Relaxed structures: P63/mmc BN(0001) on Pm-3m BaSnO3(100)

10 cells of BN(0001) on 3 of BaSnO3(100), with [1-100] along [010]; the film is strained by −1.1% and −4.9% in the plane and −1.7% along its normal. The learned potential PET-MAD placed the film on the substrate, for up to three pairs of terminations. DFT then relaxed up to 6 Å on each side of the interface, with the rest of the substrate held and the rest of the film rigid, and the same atoms of each slab alone.

The interface (60 B, 15 Ba, 60 N, 45 O and 15 Sn atoms), relaxed in r2SCAN+rVV10:
195
Lattice="4.1233 0 0 0 12.3698 0 0 0 51.2" pbc="T T F"
O 2.059 2.06 6.727
O 2.059 6.183 6.727
O 2.059 10.307 6.727
Ba 0.001 -0.001 6.851
Ba 0.001 4.122 6.851
Ba 0.001 8.245 6.851
O 0 2.06 8.787
Sn 2.061 2.059 8.766
O 2.062 4.122 8.787
O 0 6.183 8.787
Sn 2.061 6.183 8.766
O 2.062 8.245 8.787
O 0 10.306 8.787
Sn 2.061 10.306 8.766
O 2.062 12.368 8.787
O 2.061 2.062 10.836
O 2.061 6.185 10.836
O 2.061 10.309 10.836
Ba 4.121 4.12 10.865
Ba 4.121 8.244 10.865
Ba 4.121 12.367 10.865
O 2.062 0 12.9
O 0 2.062 12.9
Sn 2.062 2.062 12.9
O 2.062 4.123 12.9
O 0 6.185 12.9
Sn 2.062 6.185 12.9
O 2.062 8.246 12.9
O 0 10.308 12.9
Sn 2.062 10.308 12.9
Ba 0 0 14.961
O 2.062 2.062 14.961
Ba 0 4.123 14.961
O 2.062 6.185 14.961
Ba 0 8.246 14.961
O 2.062 10.308 14.961
O 2.062 0 17.023
O 0 2.062 17.023
Sn 2.062 2.062 17.023
O 2.062 4.123 17.023
O 0 6.185 17.023
Sn 2.062 6.185 17.023
O 2.062 8.246 17.023
O 0 10.308 17.023
Sn 2.062 10.308 17.023
Ba 0 0 19.084
O 2.062 2.062 19.084
Ba 0 4.123 19.084
O 2.062 6.185 19.084
Ba 0 8.246 19.084
O 2.062 10.308 19.084
O 0.003 2.06 21.138
Sn 2.064 2.063 21.139
O 2.059 4.123 21.133
O 0.003 6.188 21.138
Sn 2.064 6.184 21.139
O 0.003 10.309 21.133
Sn 2.064 10.309 21.142
O 2.064 0.003 21.158
O 2.064 8.244 21.158
O 2.07 2.135 23.201
Ba 0.007 4.124 23.222
O 2.07 6.113 23.201
Ba 0.005 8.266 23.233
O 2.069 10.309 23.2
Ba 0.005 12.351 23.233
O 0 2.058 25.127
O 4.122 6.19 25.127
Sn 2.07 1.987 25.22
Sn 2.07 6.262 25.219
O 2.056 8.28 25.222
O 0.005 10.309 25.25
Sn 2.069 10.309 25.244
O 2.056 12.339 25.222
O 1.857 4.125 25.471
B 1.581 4.124 26.991
N 2.234 2.798 27.446
N 0.175 4.125 27.435
N 2.235 5.45 27.445
B 3.645 2.886 27.653
B 3.646 5.364 27.653
N 0.17 1.704 28.145
B 1.559 1.68 28.059
N 0.174 6.544 28.146
B 1.562 6.568 28.06
N 2.232 10.308 28.135
N 2.236 0.457 28.342
B 3.633 0.452 28.303
N 2.237 7.793 28.344
B 3.633 7.794 28.305
B 1.564 9.043 28.311
B 3.637 10.309 28.288
B 1.567 11.574 28.31
N 0.174 9.055 28.374
N 0.177 11.563 28.373
N 1.616 4.15 31.235
B 2.284 2.911 31.308
N 3.672 2.912 31.304
B 0.226 4.147 31.269
B 2.286 5.386 31.321
N 3.674 5.382 31.319
B 0.223 1.678 31.402
N 1.613 1.676 31.408
B 0.223 6.616 31.421
N 1.612 6.619 31.429
B 2.283 0.44 31.492
N 3.672 0.444 31.499
B 2.281 7.856 31.508
N 3.671 7.85 31.515
B 0.217 9.089 31.563
N 1.608 9.094 31.562
B 2.28 10.334 31.58
N 3.671 10.33 31.585
B 0.216 11.573 31.556
N 1.606 11.572 31.556
N 2.247 0.443 34.74
B 3.636 0.443 34.74
N 0.186 1.68 34.74
B 1.575 1.68 34.74
N 2.247 2.917 34.74
B 3.636 2.917 34.74
N 0.186 4.154 34.74
B 1.575 4.154 34.74
N 2.247 5.391 34.74
B 3.636 5.391 34.74
N 0.186 6.628 34.74
B 1.575 6.628 34.74
N 2.247 7.865 34.74
B 3.636 7.865 34.74
N 0.186 9.102 34.74
B 1.575 9.102 34.74
N 2.247 10.339 34.74
B 3.636 10.339 34.74
N 0.186 11.576 34.74
B 1.575 11.576 34.74
B 2.248 0.444 37.922
N 3.637 0.444 37.922
B 0.186 1.681 37.922
N 1.575 1.681 37.922
B 2.248 2.918 37.922
N 3.637 2.918 37.922
B 0.186 4.155 37.922
N 1.575 4.155 37.922
B 2.248 5.392 37.922
N 3.637 5.392 37.922
B 0.186 6.629 37.922
N 1.575 6.629 37.922
B 2.248 7.866 37.922
N 3.637 7.866 37.922
B 0.186 9.103 37.922
N 1.575 9.103 37.922
B 2.248 10.34 37.922
N 3.637 10.34 37.922
B 0.186 11.577 37.922
N 1.575 11.577 37.922
N 2.219 0.421 41.182
B 3.609 0.421 41.182
N 0.158 1.658 41.182
B 1.547 1.658 41.182
N 2.219 2.895 41.182
B 3.609 2.895 41.182
N 0.158 4.132 41.182
B 1.547 4.132 41.182
N 2.219 5.369 41.182
B 3.609 5.369 41.182
N 0.158 6.606 41.182
B 1.547 6.606 41.182
N 2.219 7.843 41.182
B 3.609 7.843 41.182
N 0.158 9.08 41.182
B 1.547 9.08 41.182
N 2.219 10.317 41.182
B 3.609 10.317 41.182
N 0.158 11.554 41.182
B 1.547 11.554 41.182
B 2.281 0.445 44.471
N 3.67 0.445 44.467
B 0.219 1.682 44.471
N 1.608 1.682 44.467
B 2.281 2.919 44.471
N 3.67 2.919 44.467
B 0.219 4.156 44.471
N 1.608 4.156 44.467
B 2.281 5.393 44.471
N 3.67 5.393 44.467
B 0.219 6.63 44.471
N 1.608 6.63 44.467
B 2.281 7.867 44.471
N 3.67 7.867 44.467
B 0.219 9.104 44.471
N 1.608 9.104 44.467
B 2.281 10.341 44.471
N 3.67 10.341 44.467
B 0.219 11.578 44.471
N 1.608 11.578 44.467

The strained slab of P63/mmc BN(0001) alone (60 B and 60 N atoms), relaxed in r2SCAN+rVV10:
120
Lattice="4.1233 0 0 0 12.3698 0 0 0 30.24" pbc="T T F"
N 2.283 5.369 6.803
B 3.674 5.372 6.828
N 0.222 6.616 6.765
B 1.613 6.615 6.792
N 2.283 7.86 6.86
B 3.675 7.858 6.881
N 0.222 4.133 6.961
B 1.613 4.134 6.975
N 0.222 9.092 7.053
B 1.613 9.09 7.061
N 2.284 2.905 7.179
B 3.675 2.905 7.178
N 2.284 10.318 7.272
B 3.675 10.32 7.264
B 3.675 0.431 7.447
N 0.223 1.674 7.372
B 1.614 1.672 7.358
N 0.222 11.555 7.429
B 1.613 11.556 7.411
N 2.284 0.431 7.467
B 0.282 6.636 10.245
N 1.672 6.636 10.223
B 2.344 5.397 10.269
N 3.734 5.396 10.252
B 2.343 7.874 10.313
N 3.732 7.875 10.302
B 0.283 4.161 10.374
N 1.673 4.161 10.371
B 0.281 9.107 10.44
N 1.671 9.107 10.443
B 2.344 2.928 10.504
N 3.734 2.929 10.512
B 0.282 1.691 10.607
N 1.672 1.692 10.617
B 2.343 10.342 10.562
N 3.733 10.341 10.573
B 0.282 11.58 10.638
N 1.673 11.58 10.648
B 2.344 0.452 10.653
N 3.734 0.451 10.662
N 2.326 0.453 13.775
B 3.715 0.453 13.775
N 0.265 1.69 13.775
B 1.654 1.69 13.775
N 2.326 2.927 13.775
B 3.715 2.927 13.775
N 0.265 4.164 13.775
B 1.654 4.164 13.775
N 2.326 5.401 13.775
B 3.715 5.401 13.775
N 0.265 6.638 13.775
B 1.654 6.638 13.775
N 2.326 7.875 13.775
B 3.715 7.875 13.775
N 0.265 9.112 13.775
B 1.654 9.112 13.775
N 2.326 10.349 13.775
B 3.715 10.349 13.775
N 0.265 11.586 13.775
B 1.654 11.586 13.775
B 2.326 0.454 16.957
N 3.716 0.454 16.957
B 0.265 1.691 16.957
N 1.654 1.691 16.957
B 2.326 2.928 16.957
N 3.716 2.928 16.957
B 0.265 4.165 16.957
N 1.654 4.165 16.957
B 2.326 5.402 16.957
N 3.716 5.402 16.957
B 0.265 6.639 16.957
N 1.654 6.639 16.957
B 2.326 7.876 16.957
N 3.716 7.876 16.957
B 0.265 9.113 16.957
N 1.654 9.113 16.957
B 2.326 10.35 16.957
N 3.716 10.35 16.957
B 0.265 11.587 16.957
N 1.654 11.587 16.957
N 2.298 0.431 20.217
B 3.688 0.431 20.217
N 0.237 1.668 20.217
B 1.626 1.668 20.217
N 2.298 2.905 20.217
B 3.688 2.905 20.217
N 0.237 4.142 20.217
B 1.626 4.142 20.217
N 2.298 5.379 20.217
B 3.688 5.379 20.217
N 0.237 6.616 20.217
B 1.626 6.616 20.217
N 2.298 7.853 20.217
B 3.688 7.853 20.217
N 0.237 9.09 20.217
B 1.626 9.09 20.217
N 2.298 10.327 20.217
B 3.688 10.327 20.217
N 0.237 11.564 20.217
B 1.626 11.564 20.217
B 2.36 0.455 23.506
N 3.749 0.455 23.502
B 0.298 1.692 23.506
N 1.687 1.692 23.502
B 2.36 2.929 23.506
N 3.749 2.929 23.502
B 0.298 4.166 23.506
N 1.687 4.166 23.502
B 2.36 5.403 23.506
N 3.749 5.403 23.502
B 0.298 6.64 23.506
N 1.687 6.64 23.502
B 2.36 7.877 23.506
N 3.749 7.877 23.502
B 0.298 9.114 23.506
N 1.687 9.114 23.502
B 2.36 10.351 23.506
N 3.749 10.351 23.502
B 0.298 11.588 23.506
N 1.687 11.588 23.502

The interface (60 B, 15 Ba, 60 N, 45 O and 15 Sn atoms), relaxed in r2SCAN+rVV10:
195
Lattice="4.1233 0 0 0 12.3698 0 0 0 51.2" pbc="T T F"
Sn 2.06 2.06 6.702
O 4.122 2.059 6.683
O 2.064 4.122 6.683
Sn 2.06 6.184 6.702
O 4.122 6.182 6.683
O 2.064 8.245 6.683
Sn 2.06 10.307 6.702
O 4.122 10.306 6.683
O 2.064 12.368 6.683
O 2.062 2.061 8.728
Ba 4.122 4.12 8.675
O 2.062 6.184 8.728
Ba 4.122 8.243 8.675
O 2.062 10.307 8.728
Ba 4.122 12.366 8.675
O 0.001 2.061 10.784
Sn 2.062 2.06 10.79
O 2.064 4.122 10.785
O 0.001 6.185 10.784
Sn 2.062 6.183 10.79
O 2.064 8.245 10.785
O 0.001 10.308 10.784
Sn 2.062 10.306 10.79
O 2.064 12.368 10.785
Ba 0 0 12.845
O 2.062 2.062 12.845
Ba 0 4.123 12.845
O 2.062 6.185 12.845
Ba 0 8.246 12.845
O 2.062 10.308 12.845
O 2.062 0 14.906
O 0 2.062 14.906
Sn 2.062 2.062 14.906
O 2.062 4.123 14.906
O 0 6.185 14.906
Sn 2.062 6.185 14.906
O 2.062 8.246 14.906
O 0 10.308 14.906
Sn 2.062 10.308 14.906
Ba 0 0 16.968
O 2.062 2.062 16.968
Ba 0 4.123 16.968
O 2.062 6.185 16.968
Ba 0 8.246 16.968
O 2.062 10.308 16.968
O 2.062 0 19.029
O 0 2.062 19.029
Sn 2.062 2.062 19.029
O 2.062 4.123 19.029
O 0 6.185 19.029
Sn 2.062 6.185 19.029
O 2.062 8.246 19.029
O 0 10.308 19.029
Sn 2.062 10.308 19.029
Ba 4.122 0.001 21.065
O 2.06 2.063 21.088
Ba 4.123 4.124 21.066
O 2.061 6.185 21.089
Ba 4.123 8.246 21.065
O 2.061 10.308 21.087
O 2.064 0.001 23.128
O 4.121 2.062 23.131
O 2.059 4.124 23.134
O 4.122 6.186 23.133
O 2.062 8.248 23.131
O 4.122 10.31 23.13
Sn 2.059 2.061 23.163
Sn 2.06 6.186 23.166
Sn 2.06 10.31 23.161
Ba 0.007 -0.001 25.056
Ba 4.112 4.119 25.053
Ba 4.12 8.254 25.052
O 2.055 2.058 25.201
O 2.061 6.188 25.204
O 2.056 10.312 25.199
B 2.47 6.318 28.146
N 3.149 0.132 28.227
N 1.087 3.845 28.229
B 2.477 3.843 28.214
B 0.415 5.085 28.243
N 3.15 5.08 28.154
N 3.15 7.558 28.152
B 2.476 8.795 28.236
B 0.414 0.135 28.341
N 1.086 1.369 28.345
B 2.473 1.373 28.25
B 0.416 2.605 28.279
N 3.151 2.608 28.258
N 1.087 6.318 28.292
B 0.414 7.551 28.263
N 1.086 8.79 28.268
B 0.416 10.03 28.305
N 3.151 10.028 28.3
N 1.085 11.268 28.349
B 2.473 11.262 28.276
B 1.209 1.425 31.545
N 2.599 1.425 31.547
N 0.537 2.662 31.525
B 3.271 2.662 31.522
B 1.21 3.898 31.502
N 2.599 3.899 31.496
N 0.537 5.135 31.489
B 3.272 5.136 31.489
B 1.209 6.372 31.489
N 2.598 6.372 31.488
N 0.536 7.609 31.507
B 3.271 7.609 31.509
B 1.21 8.845 31.532
N 2.599 8.846 31.532
N 0.537 0.187 31.565
B 3.271 0.188 31.562
N 0.538 10.083 31.557
B 3.272 10.082 31.552
B 1.21 11.32 31.563
N 2.599 11.32 31.564
B 0.457 0.192 34.79
N 3.191 0.192 34.79
N 1.13 1.429 34.79
B 2.519 1.429 34.79
B 0.457 2.666 34.79
N 3.191 2.666 34.79
N 1.13 3.903 34.79
B 2.519 3.903 34.79
B 0.457 5.14 34.79
N 3.191 5.14 34.79
N 1.13 6.377 34.79
B 2.519 6.377 34.79
B 0.457 7.614 34.79
N 3.191 7.614 34.79
N 1.13 8.851 34.79
B 2.519 8.851 34.79
B 0.457 10.088 34.79
N 3.191 10.088 34.79
N 1.13 11.325 34.79
B 2.519 11.325 34.79
N 0.458 0.193 37.972
B 3.192 0.193 37.972
B 1.13 1.43 37.972
N 2.519 1.43 37.972
N 0.458 2.667 37.972
B 3.192 2.667 37.972
B 1.13 3.904 37.972
N 2.519 3.904 37.972
N 0.458 5.141 37.972
B 3.192 5.141 37.972
B 1.13 6.378 37.972
N 2.519 6.378 37.972
N 0.458 7.615 37.972
B 3.192 7.615 37.972
B 1.13 8.852 37.972
N 2.519 8.852 37.972
N 0.458 10.089 37.972
B 3.192 10.089 37.972
B 1.13 11.326 37.972
N 2.519 11.326 37.972
B 0.43 0.17 41.232
N 3.164 0.17 41.232
N 1.102 1.407 41.232
B 2.491 1.407 41.232
B 0.43 2.644 41.232
N 3.164 2.644 41.232
N 1.102 3.881 41.232
B 2.491 3.881 41.232
B 0.43 5.118 41.232
N 3.164 5.118 41.232
N 1.102 6.355 41.232
B 2.491 6.355 41.232
B 0.43 7.592 41.232
N 3.164 7.592 41.232
N 1.102 8.829 41.232
B 2.491 8.829 41.232
B 0.43 10.066 41.232
N 3.164 10.066 41.232
N 1.102 11.303 41.232
B 2.491 11.303 41.232
N 0.491 0.194 44.517
B 3.225 0.194 44.521
B 1.163 1.431 44.521
N 2.553 1.431 44.517
N 0.491 2.668 44.517
B 3.225 2.668 44.521
B 1.163 3.905 44.521
N 2.553 3.905 44.517
N 0.491 5.142 44.517
B 3.225 5.142 44.521
B 1.163 6.379 44.521
N 2.553 6.379 44.517
N 0.491 7.615 44.517
B 3.225 7.616 44.521
B 1.163 8.853 44.521
N 2.553 8.852 44.517
N 0.491 10.089 44.517
B 3.225 10.09 44.521
B 1.163 11.327 44.521
N 2.553 11.326 44.517
